Relaxed crystal structures

Pb2(CO3)Br2 (P4/mbm), relaxed in r2SCAN+rVV10:
{"group": "P4/mbm", "cell": {"a": 8.299, "c": 9.084}, "sites": [["Pb", "8k", 0.1608, 0.6608, 0.2514], ["C", "4g", 0.3238, 0.8238, 0], ["O", "4g", 0.2126, 0.7126, 0], ["O", "8k", 0.3736, 0.8736, 0.1252], ["Br", "4e", 0, 0, 0.23], ["Br", "4h", 0.3488, 0.8488, 0.5]]}

Pb2(CO3)Cl2 (P4/mbm), relaxed in r2SCAN+rVV10:
{"group": "P4/mbm", "cell": {"a": 8.093, "c": 8.873}, "sites": [["Pb", "8k", 0.1645, 0.6645, 0.2602], ["C", "4g", 0.3218, 0.8218, 0], ["O", "4g", 0.2082, 0.7082, 0], ["O", "8k", 0.3727, 0.8727, 0.1285], ["Cl", "4e", 0, 0, 0.24], ["Cl", "4h", 0.3521, 0.8521, 0.5]]}

Pb2(CO3)I2 (P4/mbm), relaxed in r2SCAN+rVV10:
{"group": "P4/mbm", "cell": {"a": 8.637, "c": 9.388}, "sites": [["Pb", "8k", 0.155, 0.655, 0.2391], ["C", "4g", 0.3275, 0.8275, 0], ["O", "4g", 0.2202, 0.7202, 0], ["O", "8k", 0.3758, 0.8758, 0.1208], ["I", "4e", 0, 0, 0.2226], ["I", "4h", 0.3441, 0.8441, 0.5]]}

Pb2(CO3)I2 (P21/c), relaxed in r2SCAN+rVV10:
{"group": "P2_1/c", "cell": {"a": 9.391, "b": 8.639, "c": 8.678, "beta": 88.98}, "sites": [["Pb", "4e", 0.2396, 0.1649, 0.1687], ["Pb", "4e", 0.239, 0.6451, 0.3555], ["C", "4e", 0.0003, 0.1717, 0.8272], ["O", "4e", 0.0074, 0.7208, 0.2785], ["O", "4e", 0.1135, 0.6127, 0.6172], ["O", "4e", 0.1267, 0.133, 0.8675], ["I", "4e", 0.2226, 0.5038, -0.0004], ["I", "4e", 0.4971, 0.6564, 0.6559]]}

CAs2O5 (P213), relaxed in r2SCAN+rVV10:
{"group": "P2_13", "cell": {"a": 7.833}, "sites": [["As", "4a", 0.1099, 0.1099, 0.1099], ["As", "4a", 0.7476, 0.7476, 0.7476], ["O", "12b", 0.0899, 0.8832, 0.1497], ["C", "4a", 0.4114, 0.4114, 0.4114], ["O", "4a", 0.3263, 0.3263, 0.3263], ["O", "4a", 0.4974, 0.4974, 0.4974]]}

CAs2O5 (P212121), relaxed in r2SCAN+rVV10:
{"group": "P2_12_12_1", "cell": {"a": 7.429, "b": 7.477, "c": 9.179}, "sites": [["As", "4a", 0.1586, 0.1196, 0.1779], ["As", "4a", 0.7525, 0.7433, 0.6395], ["O", "4a", 0.1486, 0.8866, 0.2204], ["O", "4a", 0.2744, 0.0851, 1.0074], ["O", "4a", 0.9402, 0.1243, 0.0972], ["C", "4a", 0.413, 0.3597, 0.5007], ["O", "4a", 0.476, 0.2594, 0.4191], ["O", "4a", 0.3495, 0.4618, 0.5815]]}

CAs2O5 (P212121), relaxed in r2SCAN:
{"group": "P2_12_12_1", "cell": {"a": 8.315, "b": 7.612, "c": 8.72}, "sites": [["As", "4a", 0.158, 0.1242, 0.1819], ["As", "4a", 0.7094, 0.7465, 0.639], ["O", "4a", 0.1248, 0.8959, 0.2186], ["O", "4a", 0.2793, 0.0872, 0.0139], ["O", "4a", 0.9765, 0.1576, 0.0773], ["C", "4a", 0.4302, 0.35, 0.4726], ["O", "4a", 0.4952, 0.2568, 0.3879], ["O", "4a", 0.3641, 0.4442, 0.5567]]}

Pb2(I2)(CO3)2 (P21/c), relaxed in r2SCAN+rVV10:
{"group": "P2_1/c", "cell": {"a": 10.422, "b": 5.207, "c": 8.845, "beta": 104.13}, "sites": [["Pb", "4e", 0.1545, -0.0225, 0.2894], ["C", "4e", 0.1303, 0.0382, 0.9459], ["O", "4e", 0.0799, 0.0811, 0.7957], ["O", "4e", 0.1958, 0.2153, 0.0284], ["O", "4e", 0.1123, 0.8175, 0.0006], ["I", "4e", 0.5053, 0.1734, 0.3824]]}

Sb2O2(CO3) (Pc), relaxed in r2SCAN:
{"group": "Pc", "cell": {"a": 7.722, "b": 5.532, "c": 5.664, "beta": 115.36}, "sites": [["Sb", "2a", 0.005, 0.1812, 0], ["Sb", "2a", 0.3908, 0.3012, 0.5832], ["C", "2a", 0.6751, 0.2517, 0.3065], ["O", "2a", 0.1497, 0.009, 0.8279], ["O", "2a", 0.2383, 0.4201, 0.2135], ["O", "2a", 0.5859, 0.1411, 0.419], ["O", "2a", 0.594, 0.4153, 0.1281], ["O", "2a", 0.8502, 0.2008, 0.364]]}

Sb2O2(CO3) (Fdd2), relaxed in r2SCAN:
{"group": "Fdd2", "cell": {"a": 20.711, "b": 10.612, "c": 4.67}, "sites": [["Sb", "16b", 0.0776, 0.1531, 0.69], ["O", "16b", 0.1231, 0.2488, 0.9984], ["O", "16b", 1.0117, 0.1044, -0.0014], ["C", "8a", 0, 0, 0.1356], ["O", "8a", 0, 0, 0.4034]]}

Sb2O2(CO3) (Cc), relaxed in r2SCAN+rVV10:
{"group": "Cc", "cell": {"a": 5.058, "b": 18.761, "c": 5.385, "beta": 112.05}, "sites": [["Sb", "4a", 0, 0.0652, 0], ["Sb", "4a", 0.1884, 0.2931, 0.8174], ["C", "4a", 0.4524, 0.1242, 0.6728], ["O", "4a", 0.0557, 0.4204, 0.3751], ["O", "4a", 0.0701, 0.3803, 0.9945], ["O", "4a", 0.2578, 0.1662, 0.6586], ["O", "4a", 0.2973, 0.2454, 0.1661], ["O", "4a", 0.489, 0.4731, 0.8329]]}
